Relaxed crystal structures

K2CoPdF6 (R-3), relaxed in r2SCAN+U:
{"group": "R-3", "cell": {"a": 5.904, "c": 14.28}, "sites": [["K", "6c", 0, 0, 0.251], ["Co", "3a", 0, 0, 0], ["Pd", "3b", 0, 0, 0.5], ["F", "18f", 0.0116, 0.4691, 0.7468]]}

Rb2CoPdF6 (Fm-3m), relaxed in r2SCAN+U:
{"group": "Fm-3m", "cell": {"a": 8.423}, "sites": [["Rb", "8c", 0.25, 0.25, 0.25], ["Co", "4a", 0, 0, 0], ["Pd", "4b", 0.5, 0.5, 0.5], ["F", "24e", 0.241, 0, 0]]}

Rb2CoPtF6 (Fm-3m), relaxed in r2SCAN+U:
{"group": "Fm-3m", "cell": {"a": 8.496}, "sites": [["Rb", "8c", 0.25, 0.25, 0.25], ["Co", "4a", 0, 0, 0], ["Pt", "4b", 0.5, 0.5, 0.5], ["F", "24e", 0.2389, 0, 0]]}
